Relaxed structures: P63/mcm Hf5Si3(10-10) on Fm-3m TaN(100)

2 cells of Hf5Si3(10-10) on 9 of TaN(100), with [1-21-3] along [011]; the film is strained by +4.0% and −2.7% in the plane and +0.0% along its normal. The learned potential PET-MAD placed the film on the substrate, for up to three pairs of terminations. DFT then relaxed up to 6 Å on each side of the interface, with the rest of the substrate held and the rest of the film rigid, and the same atoms of each slab alone.

The interface (40 Hf, 54 N, 24 Si and 54 Ta atoms), relaxed in r2SCAN+rVV10:
172
Lattice="-9.3095 0 0 -3.1032 -9.3095 0 0 0 38.4" pbc="T T F"
N -9.587 -6.307 6.578
N -6.484 -6.307 6.578
N -3.381 -6.307 6.578
N -9.587 -3.204 6.578
N -6.484 -3.204 6.578
N -3.381 -3.204 6.578
N -6.484 -0.101 6.578
N -3.381 -0.101 6.578
N -0.277 -0.101 6.578
Ta -11.14 -7.862 6.939
Ta -8.037 -7.862 6.939
Ta -4.934 -7.862 6.939
Ta -8.037 -4.759 6.939
Ta -4.934 -4.759 6.939
Ta -1.831 -4.759 6.939
Ta -8.037 -1.655 6.939
Ta -4.934 -1.655 6.939
Ta -1.831 -1.655 6.939
Ta -9.547 -6.285 8.865
Ta -6.444 -6.285 8.865
Ta -3.341 -6.285 8.865
Ta -9.547 -3.182 8.865
Ta -6.444 -3.182 8.865
Ta -3.341 -3.182 8.865
Ta -6.444 -0.079 8.865
Ta -3.341 -0.079 8.865
Ta -0.238 -0.079 8.865
N -11.098 -7.833 9.116
N -7.995 -7.833 9.116
N -4.892 -7.833 9.116
N -7.995 -4.73 9.116
N -4.892 -4.73 9.116
N -1.789 -4.73 9.116
N -7.995 -1.627 9.116
N -4.892 -1.627 9.116
N -1.789 -1.627 9.116
N -9.61 -6.299 11.119
N -6.507 -6.299 11.119
N -3.404 -6.299 11.119
N -9.61 -3.196 11.119
N -6.507 -3.196 11.119
N -3.404 -3.196 11.119
N -6.507 -0.093 11.119
N -3.404 -0.093 11.119
N -0.301 -0.093 11.119
Ta -11.154 -7.848 11.331
Ta -8.05 -7.848 11.331
Ta -4.947 -7.848 11.331
Ta -8.05 -4.745 11.331
Ta -4.947 -4.745 11.331
Ta -1.844 -4.745 11.331
Ta -8.05 -1.641 11.331
Ta -4.947 -1.641 11.331
Ta -1.844 -1.641 11.331
Ta -3.217 -9.218 13.322
Ta -3.261 -6.371 13.324
Ta -9.479 -6.275 13.321
Ta -6.373 -6.149 13.322
Ta -6.426 -3.324 13.331
Ta -9.595 -3.134 13.325
Ta -3.206 -3.036 13.329
Ta -6.38 -0.05 13.319
Ta -3.433 -0.116 13.339
N -4.943 -7.838 13.537
N -4.692 -4.69 13.499
N -7.948 -1.623 13.506
N -1.685 -1.41 13.468
N -7.931 -7.766 13.604
N -1.782 -4.752 13.564
N -8.053 -4.71 13.597
N -4.949 -1.699 13.562
N -10.939 -7.788 13.669
N -6.405 -6.141 15.512
N -6.404 -3.193 15.509
N -3.271 -3.064 15.489
N -0.272 -0.012 15.54
N -3.32 -6.394 15.631
N -9.523 -3.268 15.553
Ta -1.63 -1.691 15.598
Ta -5.063 -7.81 15.732
N -9.542 -6.309 15.72
Ta -4.745 -4.71 15.675
Ta -7.966 -1.602 15.723
N -3.333 -0.149 15.671
N -6.384 -0.035 15.701
Ta -1.842 -4.762 15.781
Ta -7.976 -4.697 15.838
Ta -4.94 -1.606 15.778
Ta -11.088 -7.94 15.915
Ta -7.886 -7.796 15.875
Ta -6.302 -3.365 17.686
Ta -3.382 -3.276 17.663
N -1.798 -1.649 17.704
Ta -6.521 -6.378 17.799
Ta -9.327 -2.878 17.755
Ta -0.255 -0.021 17.776
N -8.161 -8.061 17.948
N -4.844 -7.748 17.882
Ta -3.268 -6.085 17.875
N -4.92 -4.885 17.912
N -1.58 -4.515 17.884
N -4.875 -1.659 17.902
N -10.987 -7.745 17.987
Ta -9.329 -6.102 17.959
Ta -3.266 -0.142 18.005
N -7.895 -4.564 18.143
Ta -6.733 -0.425 18.125
N -8.626 -1.346 18.994
Hf -1.701 -3.841 19.976
Hf -4.879 -2.201 20.02
Hf -7.942 -8.049 20.071
Hf -4.846 -7.677 20.103
Hf -11.036 -7.317 20.076
Hf -7.899 -2.921 20.326
Hf -6.291 -5.24 20.478
Hf -0.224 -0.673 20.76
Si -9.064 -5.593 20.904
Si -3.645 -5.272 20.936
Si -2.89 -0.769 20.881
Si -6.747 -0.396 20.986
Si -2.934 -7.788 22.436
Si -6.735 -7.406 22.399
Si -5.978 -3.174 22.403
Si -9.836 -2.852 22.4
Hf -3.255 -2.981 22.723
Hf -9.471 -7.641 22.835
Hf -11.033 -5.334 22.84
Hf -4.787 -0.635 22.869
Hf -7.897 -4.794 23.325
Hf -4.851 -5.813 23.367
Hf -7.935 -1.211 23.381
Hf -1.704 -0.101 23.404
Si -9.384 -9.26 25.067
Hf -7.095 -7.667 25.067
Hf -11.832 -7.618 25.067
Si -9.549 -6.018 25.066
Si -3.177 -4.605 25.067
Hf -10.198 -3.012 25.067
Hf -5.625 -2.963 25.067
Si -3.342 -1.364 25.066
Hf -4.811 -5.869 26.783
Hf -7.908 -4.758 26.78
Hf -7.914 -1.214 26.783
Hf -1.702 -0.103 26.78
Hf -9.464 -7.64 27.337
Hf -11.017 -5.314 27.307
Hf -3.258 -2.985 27.337
Hf -4.811 -0.659 27.307
Si -2.829 -7.875 27.724
Si -6.789 -7.41 27.726
Si -5.932 -3.221 27.724
Si -9.892 -2.755 27.726
Si -9.042 -5.552 29.189
Si -3.679 -5.074 29.192
Si -2.835 -0.897 29.189
Si -6.782 -0.419 29.192
Hf -4.81 -7.641 29.589
Hf -6.362 -5.314 29.573
Hf -7.913 -2.986 29.589
Hf -9.465 -0.659 29.573
Hf -7.91 -8.221 30.18
Hf -11.018 -7.061 30.178
Hf -1.704 -3.566 30.18
Hf -4.811 -2.406 30.178
Si -3.343 -8.283 31.843
Si -6.277 -6.995 31.845
Hf -4.122 -5.367 31.755
Hf -8.606 -5.253 31.754
Si -6.446 -3.629 31.843
Si -9.38 -2.34 31.845
Hf -7.225 -0.713 31.755
Hf -2.4 -0.599 31.754

The slab of Fm-3m TaN(100) alone (54 N and 54 Ta atoms), relaxed in r2SCAN+rVV10:
108
Lattice="-9.3095 0 0 -3.1032 -9.3095 0 0 0 25.6" pbc="T T F"
N -9.587 -6.307 7.027
N -6.484 -6.307 7.027
N -3.381 -6.307 7.027
N -9.587 -3.204 7.027
N -6.484 -3.204 7.027
N -3.381 -3.204 7.027
N -6.484 -0.101 7.027
N -3.381 -0.101 7.027
N -0.277 -0.101 7.027
Ta -11.14 -7.862 7.388
Ta -8.037 -7.862 7.388
Ta -4.934 -7.862 7.388
Ta -8.037 -4.759 7.388
Ta -4.934 -4.759 7.388
Ta -1.831 -4.759 7.388
Ta -8.037 -1.655 7.388
Ta -4.934 -1.655 7.388
Ta -1.831 -1.655 7.388
Ta -9.547 -6.285 9.313
Ta -6.444 -6.285 9.313
Ta -3.341 -6.285 9.313
Ta -9.547 -3.182 9.313
Ta -6.444 -3.182 9.313
Ta -3.341 -3.182 9.313
Ta -6.444 -0.079 9.313
Ta -3.341 -0.079 9.313
Ta -0.238 -0.079 9.313
N -11.098 -7.833 9.564
N -7.995 -7.833 9.564
N -4.892 -7.833 9.564
N -7.995 -4.73 9.564
N -4.892 -4.73 9.564
N -1.789 -4.73 9.564
N -7.995 -1.627 9.564
N -4.892 -1.627 9.564
N -1.789 -1.627 9.564
N -9.61 -6.299 11.568
N -6.507 -6.299 11.568
N -3.404 -6.299 11.568
N -9.61 -3.196 11.568
N -6.507 -3.196 11.568
N -3.404 -3.196 11.568
N -6.507 -0.093 11.568
N -3.404 -0.093 11.568
N -0.301 -0.093 11.568
Ta -11.154 -7.848 11.779
Ta -8.05 -7.848 11.779
Ta -4.947 -7.848 11.779
Ta -8.05 -4.745 11.779
Ta -4.947 -4.745 11.779
Ta -1.844 -4.745 11.779
Ta -8.05 -1.641 11.779
Ta -4.947 -1.641 11.779
Ta -1.844 -1.641 11.779
Ta -9.311 -9.197 13.747
Ta -6.207 -9.2 13.746
Ta -3.088 -9.207 13.748
Ta -9.294 -6.105 13.748
Ta -6.204 -6.099 13.747
Ta -3.106 -6.094 13.747
Ta -9.313 -2.989 13.747
Ta -6.199 -3.001 13.748
Ta -3.093 -3 13.748
N -7.754 -7.655 14.026
N -4.654 -7.659 14.018
N -10.865 -7.648 14.02
N -1.547 -4.557 14.019
N -7.763 -4.547 14.019
N -4.654 -4.549 14.023
N -7.752 -1.452 14.022
N -4.658 -1.449 14.018
N -1.555 -1.442 14.02
N -9.398 -9.271 16.014
N -6.301 -9.284 16.008
N -3.185 -9.274 16.01
N -9.393 -6.177 16.009
N -6.292 -6.165 16.013
N -3.2 -6.177 16.01
N -9.405 -3.067 16.011
N -6.296 -3.077 16.008
N -3.185 -3.065 16.011
Ta -10.951 -7.712 16.227
Ta -7.836 -7.721 16.232
Ta -4.75 -7.728 16.225
Ta -7.853 -4.612 16.225
Ta -4.736 -4.612 16.23
Ta -1.639 -4.624 16.225
Ta -7.841 -1.518 16.229
Ta -4.75 -1.518 16.225
Ta -1.637 -1.504 16.228
Ta -9.297 -9.186 18.148
Ta -6.192 -9.184 18.146
Ta -3.086 -9.194 18.146
Ta -9.291 -6.09 18.146
Ta -6.194 -6.083 18.147
Ta -3.088 -6.084 18.146
Ta -9.293 -2.982 18.146
Ta -6.188 -2.982 18.146
Ta -3.089 -2.982 18.145
N -10.863 -7.646 18.537
N -7.756 -7.645 18.544
N -4.652 -7.645 18.532
N -7.758 -4.543 18.536
N -4.653 -4.543 18.54
N -1.548 -4.543 18.533
N -7.754 -1.44 18.54
N -4.654 -1.438 18.534
N -1.552 -1.44 18.535

The strained slab of P63/mcm Hf5Si3(10-10) alone (40 Hf and 24 Si atoms), relaxed in r2SCAN+rVV10:
64
Lattice="-9.3095 0 0 -3.1032 -9.3095 0 0 0 25.6" pbc="T T F"
Hf -7.898 -8.242 6.979
Hf -11.165 -7.306 6.98
Hf -1.692 -3.587 6.981
Hf -4.957 -2.651 6.979
Hf -4.875 -7.774 7.385
Hf -6.428 -5.449 7.395
Hf -7.979 -3.121 7.386
Hf -9.531 -0.793 7.403
Si -9.117 -5.697 7.53
Si -3.739 -5.197 7.535
Si -2.911 -1.041 7.532
Si -6.841 -0.544 7.532
Si -2.936 -8.016 9.288
Si -6.815 -7.533 9.287
Si -6.039 -3.363 9.287
Si -9.918 -2.878 9.288
Hf -9.531 -7.775 9.576
Hf -11.082 -5.446 9.585
Hf -3.323 -3.119 9.576
Hf -4.876 -0.793 9.586
Hf -4.863 -5.966 10.148
Hf -7.992 -4.928 10.146
Hf -7.965 -1.314 10.149
Hf -1.785 -0.271 10.149
Hf -7.161 -7.801 11.881
Hf -2.588 -7.751 11.881
Si -9.614 -6.152 11.88
Si -3.243 -4.739 11.881
Hf -10.264 -3.146 11.881
Hf -5.691 -3.096 11.881
Si -3.408 -1.497 11.88
Si -6.346 -0.084 11.881
Hf -4.877 -6.003 13.597
Hf -7.973 -4.891 13.594
Hf -7.98 -1.348 13.597
Hf -1.767 -0.236 13.594
Hf -11.082 -5.447 14.121
Hf -4.876 -0.793 14.121
Hf -9.529 -7.773 14.151
Hf -3.323 -3.119 14.151
Si -2.894 -8.009 14.538
Si -6.854 -7.544 14.54
Si -5.997 -3.354 14.538
Si -9.958 -2.889 14.54
Si -9.107 -5.685 16.003
Si -3.744 -5.207 16.006
Si -2.901 -1.03 16.003
Si -6.847 -0.552 16.006
Hf -4.876 -7.774 16.403
Hf -6.427 -5.447 16.388
Hf -7.979 -3.119 16.403
Hf -9.53 -0.792 16.388
Hf -7.975 -8.355 16.994
Hf -11.083 -7.194 16.992
Hf -1.769 -3.7 16.994
Hf -4.877 -2.539 16.992
Hf -4.187 -5.501 18.569
Hf -8.672 -5.387 18.568
Hf -7.29 -0.846 18.569
Hf -2.465 -0.732 18.568
Si -3.408 -8.417 18.657
Si -6.342 -7.128 18.659
Si -6.511 -3.762 18.657
Si -9.445 -2.473 18.659

The interface (40 Hf, 54 N, 24 Si and 54 Ta atoms), relaxed in r2SCAN+rVV10:
172
Lattice="-9.3095 0 0 -3.1032 -9.3095 0 0 0 40.32" pbc="T T F"
N -9.587 -6.307 7.266
N -6.484 -6.307 7.266
N -3.381 -6.307 7.266
N -9.587 -3.204 7.266
N -6.484 -3.204 7.266
N -3.381 -3.204 7.266
N -6.484 -0.101 7.266
N -3.381 -0.101 7.266
N -0.277 -0.101 7.266
Ta -11.14 -7.862 7.627
Ta -8.037 -7.862 7.627
Ta -4.934 -7.862 7.627
Ta -8.037 -4.759 7.627
Ta -4.934 -4.759 7.627
Ta -1.831 -4.759 7.627
Ta -8.037 -1.655 7.627
Ta -4.934 -1.655 7.627
Ta -1.831 -1.655 7.627
Ta -9.547 -6.285 9.552
Ta -6.444 -6.285 9.552
Ta -3.341 -6.285 9.552
Ta -9.547 -3.182 9.552
Ta -6.444 -3.182 9.552
Ta -3.341 -3.182 9.552
Ta -6.444 -0.079 9.552
Ta -3.341 -0.079 9.552
Ta -0.238 -0.079 9.552
N -11.098 -7.833 9.803
N -7.995 -7.833 9.803
N -4.892 -7.833 9.803
N -7.995 -4.73 9.803
N -4.892 -4.73 9.803
N -1.789 -4.73 9.803
N -7.995 -1.627 9.803
N -4.892 -1.627 9.803
N -1.789 -1.627 9.803
N -9.61 -6.299 11.807
N -6.507 -6.299 11.807
N -3.404 -6.299 11.807
N -9.61 -3.196 11.807
N -6.507 -3.196 11.807
N -3.404 -3.196 11.807
N -6.507 -0.093 11.807
N -3.404 -0.093 11.807
N -0.301 -0.093 11.807
Ta -11.154 -7.848 12.018
Ta -8.05 -7.848 12.018
Ta -4.947 -7.848 12.018
Ta -8.05 -4.745 12.018
Ta -4.947 -4.745 12.018
Ta -1.844 -4.745 12.018
Ta -8.05 -1.641 12.018
Ta -4.947 -1.641 12.018
Ta -1.844 -1.641 12.018
Ta -6.523 -6.462 14.026
Ta -9.656 -6.174 14.009
Ta -3.228 -6.136 14.033
Ta -9.462 -3.082 14.009
Ta -6.441 -3.12 14.046
Ta -6.428 -0.141 14.027
Ta -0.245 -0.092 14.012
Ta -6.42 -9.268 14.088
N -5.021 -4.84 14.13
Ta -3.453 -3.223 14.056
N -11.098 -7.834 14.188
N -8.191 -7.811 14.198
N -4.74 -7.735 14.154
N -7.961 -4.743 14.201
N -1.743 -4.523 14.246
N -1.845 -1.63 14.249
N -7.969 -1.575 14.344
N -4.847 -1.575 14.319
N -9.568 -6.303 16.222
N -3.319 -6.251 16.215
N -6.494 -6.215 16.217
Ta -5.004 -7.799 16.309
Ta -4.857 -4.756 16.275
N -6.505 -3.175 16.336
N -3.33 -3.177 16.289
N -9.479 -3.035 16.252
N -3.319 -0.193 16.282
N -6.366 -0.046 16.277
N -0.306 -0.039 16.276
Ta -11.125 -7.864 16.409
Ta -7.894 -7.848 16.383
Ta -8.127 -4.698 16.421
Ta -1.694 -4.656 16.478
Ta -4.922 -1.653 16.648
Ta -1.781 -1.681 16.618
Ta -7.976 -1.476 16.622
N -4.957 -4.88 18.342
N -8.063 -7.707 18.434
N -4.891 -7.671 18.361
N -11.205 -7.624 18.447
N -7.959 -4.881 18.447
Ta -6.433 -9.279 18.516
N -1.873 -4.852 18.504
Ta -9.556 -3.368 18.514
Ta -3.473 -3.174 18.542
Ta -9.74 -9.216 18.555
Ta -0.344 -0.066 18.616
Ta -6.277 -3.163 18.663
N -8.039 -1.71 18.745
N -1.817 -1.729 18.821
N -4.963 -1.408 18.847
Ta -6.462 -6.297 19.166
Ta -3.412 -6.247 19.167
Ta -9.584 -6.27 19.285
Hf -8.053 -1.614 20.911
Si -6.209 -8.546 21.008
Si -9.921 -8.331 21.041
Si -9.299 -4.183 21.041
Si -3.712 -3.933 21.015
Hf -1.828 -1.854 20.987
Hf -4.97 -1.313 21.024
Hf -3.352 -8.506 21.45
Hf -6.555 -4.001 21.47
Hf -4.95 -6.251 21.719
Hf -8.086 -6.681 21.979
Hf -11.141 -5.825 21.983
Si -6.544 -2.171 23.456
Si -9.575 -1.011 23.459
Hf -10.317 -8.666 23.617
Hf -5.81 -8.657 23.615
Hf -8.896 -3.839 23.618
Hf -4.099 -3.845 23.619
Si -3.427 -7.025 23.718
Si -6.483 -5.499 23.72
Hf -1.853 -2.164 25.318
Hf -4.951 -1.03 25.316
Hf -8.082 -6.817 25.353
Hf -11.141 -5.689 25.351
Hf -4.954 -6.254 25.815
Hf -8.059 -1.598 25.797
Hf -3.413 -8.634 25.866
Hf -6.495 -3.871 25.856
Si -6.086 -8.816 26.27
Si -10.028 -8.348 26.271
Si -9.189 -4.161 26.27
Si -3.822 -3.693 26.271
Si -2.983 -6.486 27.748
Si -6.927 -6.019 27.749
Si -6.086 -1.832 27.748
Si -0.721 -1.364 27.749
Hf -9.61 -6.254 28.132
Hf -3.404 -1.599 28.132
Hf -8.058 -8.581 28.162
Hf -1.851 -3.926 28.162
Hf -11.167 -9.129 28.692
Hf -4.947 -8.034 28.691
Hf -4.961 -4.474 28.692
Hf -8.05 -3.379 28.691
Si -6.572 -9.273 30.416
Si -9.544 -7.889 30.415
Hf -7.221 -6.281 30.384
Hf -2.681 -6.225 30.382
Si -9.675 -4.619 30.416
Si -3.338 -3.234 30.415
Hf -5.784 -1.571 30.382
Hf -1.014 -1.627 30.384
Hf -11.174 -9.125 32.163
Hf -4.962 -8.029 32.17
Hf -4.968 -4.471 32.163
Hf -8.065 -3.374 32.17
Hf -8.053 -8.575 32.645
Hf -9.619 -6.256 32.644
Hf -1.846 -3.92 32.645
Hf -3.413 -1.601 32.644
Si -2.98 -6.445 33.048
Si -6.083 -1.791 33.048
Si -6.942 -6.057 33.055
Si -0.736 -1.402 33.055

The strained slab of P63/mcm Hf5Si3(10-10) alone (40 Hf and 24 Si atoms), relaxed in r2SCAN+rVV10:
64
Lattice="-9.3095 0 0 -3.1032 -9.3095 0 0 0 25.6" pbc="T T F"
Si -6.047 -8.799 6.753
Si -10.014 -8.406 6.752
Si -9.15 -4.144 6.753
Si -3.808 -3.751 6.752
Hf -4.928 -6.275 7.134
Hf -8.031 -1.62 7.134
Hf -3.376 -8.602 7.185
Hf -6.479 -3.947 7.185
Hf -8.042 -6.839 7.647
Hf -11.122 -5.71 7.646
Hf -1.836 -2.185 7.647
Hf -4.916 -1.055 7.646
Hf -10.302 -8.649 9.423
Hf -5.758 -8.557 9.423
Si -3.436 -6.933 9.383
Si -6.418 -5.617 9.383
Hf -4.096 -3.994 9.423
Hf -8.861 -3.902 9.423
Si -6.54 -2.278 9.383
Si -9.521 -0.963 9.383
Hf -8.042 -6.828 11.127
Hf -11.122 -5.723 11.126
Hf -1.835 -2.174 11.127
Hf -4.916 -1.068 11.126
Hf -3.375 -8.602 11.642
Hf -4.927 -6.275 11.628
Hf -6.478 -3.948 11.642
Hf -8.03 -1.62 11.628
Si -6.059 -8.837 12.062
Si -10.002 -8.369 12.063
Si -9.162 -4.182 12.062
Si -3.795 -3.715 12.063
Si -2.956 -6.508 13.54
Si -6.9 -6.04 13.54
Si -6.059 -1.853 13.54
Si -0.694 -1.385 13.54
Hf -9.583 -6.276 13.924
Hf -3.377 -1.621 13.924
Hf -8.031 -8.602 13.954
Hf -1.825 -3.948 13.954
Hf -11.14 -9.15 14.484
Hf -4.92 -8.055 14.482
Hf -4.934 -4.495 14.484
Hf -8.023 -3.401 14.482
Si -6.545 -9.295 16.207
Si -9.518 -7.91 16.207
Hf -7.194 -6.303 16.176
Hf -2.654 -6.247 16.174
Si -9.648 -4.64 16.207
Si -3.311 -3.255 16.207
Hf -5.757 -1.592 16.174
Hf -0.987 -1.648 16.176
Hf -11.147 -9.147 17.955
Hf -4.935 -8.051 17.962
Hf -4.941 -4.492 17.955
Hf -8.038 -3.396 17.962
Hf -8.026 -8.596 18.437
Hf -9.592 -6.277 18.435
Hf -1.819 -3.941 18.437
Hf -3.386 -1.622 18.435
Si -2.953 -6.467 18.84
Si -6.915 -6.078 18.846
Si -6.056 -1.812 18.84
Si -0.709 -1.424 18.846

The interface (40 Hf, 54 N, 24 Si and 54 Ta atoms), relaxed in r2SCAN+rVV10:
172
Lattice="-9.3095 0 0 -3.1032 -9.3095 0 0 0 38.4" pbc="T T F"
N -9.587 -6.307 6.533
N -6.484 -6.307 6.533
N -3.381 -6.307 6.533
N -9.587 -3.204 6.533
N -6.484 -3.204 6.533
N -3.381 -3.204 6.533
N -6.484 -0.101 6.533
N -3.381 -0.101 6.533
N -0.277 -0.101 6.533
Ta -11.14 -7.862 6.894
Ta -8.037 -7.862 6.894
Ta -4.934 -7.862 6.894
Ta -8.037 -4.759 6.894
Ta -4.934 -4.759 6.894
Ta -1.831 -4.759 6.894
Ta -8.037 -1.655 6.894
Ta -4.934 -1.655 6.894
Ta -1.831 -1.655 6.894
Ta -9.547 -6.285 8.819
Ta -6.444 -6.285 8.819
Ta -3.341 -6.285 8.819
Ta -9.547 -3.182 8.819
Ta -6.444 -3.182 8.819
Ta -3.341 -3.182 8.819
Ta -6.444 -0.079 8.819
Ta -3.341 -0.079 8.819
Ta -0.238 -0.079 8.819
N -11.098 -7.833 9.07
N -7.995 -7.833 9.07
N -4.892 -7.833 9.07
N -7.995 -4.73 9.07
N -4.892 -4.73 9.07
N -1.789 -4.73 9.07
N -7.995 -1.627 9.07
N -4.892 -1.627 9.07
N -1.789 -1.627 9.07
N -9.61 -6.299 11.074
N -6.507 -6.299 11.074
N -3.404 -6.299 11.074
N -9.61 -3.196 11.074
N -6.507 -3.196 11.074
N -3.404 -3.196 11.074
N -6.507 -0.093 11.074
N -3.404 -0.093 11.074
N -0.301 -0.093 11.074
Ta -11.154 -7.848 11.285
Ta -8.05 -7.848 11.285
Ta -4.947 -7.848 11.285
Ta -8.05 -4.745 11.285
Ta -4.947 -4.745 11.285
Ta -1.844 -4.745 11.285
Ta -8.05 -1.641 11.285
Ta -4.947 -1.641 11.285
Ta -1.844 -1.641 11.285
Ta -6.51 -6.475 13.3
Ta -9.537 -6.335 13.286
Ta -3.322 -6.129 13.339
Ta -3.447 -3.284 13.338
Ta -6.416 -3.226 13.294
Ta -9.454 -3.132 13.286
Ta -0.278 -0.214 13.282
Ta -6.598 -0.135 13.303
Ta -3.252 -0.021 13.32
N -11.205 -7.856 13.438
N -4.733 -7.801 13.407
N -1.685 -4.632 13.359
N -4.868 -1.559 13.351
N -8.101 -7.985 13.511
N -7.975 -4.787 13.53
N -5.037 -4.855 13.57
N -1.848 -1.751 13.557
N -7.973 -1.69 13.62
Ta -1.832 -4.884 15.449
Ta -4.961 -1.846 15.438
N -3.532 -6.273 15.523
N -9.398 -6.247 15.52
N -3.379 -0.262 15.522
N -6.528 -0.161 15.542
N -0.222 -0.022 15.489
Ta -4.973 -7.976 15.559
Ta -11.103 -7.707 15.605
N -6.454 -6.327 15.574
N -9.56 -3.299 15.625
N -3.324 -3.239 15.615
N -6.595 -3.148 15.609
Ta -7.995 -7.928 15.717
Ta -7.91 -4.742 15.9
Ta -5.01 -4.688 15.868
Ta -8.204 -1.645 15.911
Ta -1.706 -1.648 15.868
N -1.871 -4.724 17.495
N -4.895 -1.662 17.492
Ta -6.633 -9.252 17.742
N -11.128 -8.101 17.686
N -4.881 -7.908 17.67
Ta -3.223 -6.476 17.71
Ta -9.813 -6.409 17.727
Ta -6.331 -0.027 17.748
N -8.148 -7.679 17.853
Ta -6.501 -6.454 17.861
Ta -0.282 -0.175 17.934
N -4.856 -4.974 17.972
N -8.115 -4.79 17.984
Ta -6.271 -3.227 18.008
N -7.923 -1.727 17.981
N -1.992 -1.571 17.961
Ta -9.756 -3.231 18.059
Ta -3.405 -3.249 18.051
Si -11.152 -6.631 20.047
Si -8.065 -9.214 20.076
Hf -4.462 -5.307 20.099
Hf -8.547 -5.163 20.07
Hf -7.521 -1.368 20.089
Hf -2.365 -1.221 20.108
Si -1.941 -4.036 20.223
Si -4.85 -2.495 20.222
Hf -3.369 -8.471 21.605
Hf -6.521 -7.383 21.614
Hf -6.487 -3.808 21.904
Hf -9.616 -2.726 21.899
Hf -9.602 -7.922 22.033
Hf -11.128 -5.554 22.448
Hf -3.397 -3.27 22.42
Hf -4.973 -0.985 22.465
Si -4.53 -5.882 22.732
Si -2.255 -0.654 22.733
Si -8.436 -5.439 22.764
Si -7.667 -1.093 22.769
Si -7.668 -8.091 24.153
Si -11.539 -7.754 24.151
Si -1.423 -3.491 24.284
Si -5.367 -3.049 24.288
Hf -4.948 -7.923 24.594
Hf -8.051 -3.269 24.639
Hf -6.488 -5.6 24.662
Hf -9.613 -0.935 24.666
Hf -9.604 -6.152 25.174
Hf -3.392 -5.043 25.177
Hf -3.398 -1.497 25.174
Hf -6.496 -0.388 25.177
Hf -11.888 -7.951 26.893
Hf -7.315 -7.902 26.893
Si -5.032 -6.302 26.893
Si -7.97 -4.889 26.893
Hf -5.682 -3.296 26.893
Hf -1.109 -3.247 26.893
Si -8.136 -1.648 26.893
Si -1.764 -0.235 26.893
Hf -9.605 -6.133 28.584
Hf -3.401 -5.06 28.589
Hf -3.399 -1.479 28.584
Hf -6.504 -0.405 28.589
Hf -4.951 -7.925 29.205
Hf -6.503 -5.598 29.17
Hf -8.054 -3.27 29.205
Hf -9.606 -0.943 29.17
Si -7.655 -8.17 29.488
Si -11.556 -7.677 29.487
Si -1.449 -3.515 29.488
Si -5.35 -3.023 29.487
Si -4.547 -5.832 31.183
Si -8.458 -5.36 31.175
Si -7.65 -1.177 31.183
Si -2.252 -0.705 31.175
Hf -11.157 -5.599 31.349
Hf -4.951 -0.944 31.349
Hf -9.606 -7.925 31.383
Hf -3.399 -3.27 31.383
Hf -3.322 -8.382 31.815
Hf -6.582 -7.463 31.817
Hf -6.425 -3.727 31.815
Hf -9.685 -2.808 31.817

The strained slab of P63/mcm Hf5Si3(10-10) alone (40 Hf and 24 Si atoms), relaxed in r2SCAN+rVV10:
64
Lattice="-9.3095 0 0 -3.1032 -9.3095 0 0 0 25.6" pbc="T T F"
Si -8.09 -8.551 6.926
Si -11.001 -7.14 6.925
Si -1.883 -3.896 6.926
Si -4.794 -2.485 6.925
Hf -8.783 -5.56 7.037
Hf -4.102 -5.476 7.037
Hf -2.577 -0.905 7.037
Hf -7.205 -0.821 7.037
Hf -3.35 -8.403 8.582
Hf -6.43 -7.287 8.582
Hf -6.453 -3.748 8.582
Hf -9.533 -2.632 8.582
Hf -9.545 -7.845 9.164
Hf -11.097 -5.518 9.211
Hf -3.339 -3.19 9.164
Hf -4.891 -0.863 9.211
Si -4.475 -5.758 9.6
Si -8.409 -5.276 9.599
Si -7.578 -1.103 9.6
Si -2.203 -0.621 9.599
Si -7.568 -8.081 11.058
Si -11.522 -7.609 11.058
Si -1.361 -3.426 11.058
Si -5.316 -2.954 11.058
Hf -4.891 -7.844 11.455
Hf -6.442 -5.517 11.487
Hf -7.994 -3.189 11.456
Hf -9.546 -0.862 11.487
Hf -9.547 -6.072 12.009
Hf -3.335 -4.963 12.012
Hf -3.341 -1.417 12.009
Hf -6.438 -0.308 12.012
Hf -11.831 -7.872 13.728
Hf -7.258 -7.822 13.728
Si -4.975 -6.223 13.727
Si -7.913 -4.81 13.728
Hf -10.361 -3.167 13.728
Hf -5.625 -3.217 13.728
Si -8.079 -1.568 13.727
Si -1.707 -0.155 13.728
Hf -9.548 -6.054 15.419
Hf -3.344 -4.98 15.424
Hf -3.342 -1.399 15.419
Hf -6.447 -0.326 15.424
Hf -4.894 -7.845 16.04
Hf -6.446 -5.518 16.005
Hf -7.997 -3.191 16.04
Hf -9.549 -0.863 16.005
Si -7.598 -8.09 16.323
Si -11.499 -7.598 16.322
Si -1.392 -3.436 16.323
Si -5.293 -2.943 16.322
Si -4.49 -5.752 18.018
Si -8.401 -5.28 18.01
Si -7.593 -1.098 18.018
Si -2.195 -0.626 18.01
Hf -9.549 -7.845 18.218
Hf -11.1 -5.519 18.183
Hf -3.342 -3.19 18.218
Hf -4.894 -0.864 18.183
Hf -3.265 -8.302 18.65
Hf -6.525 -7.383 18.652
Hf -6.368 -3.648 18.65
Hf -9.628 -2.728 18.652
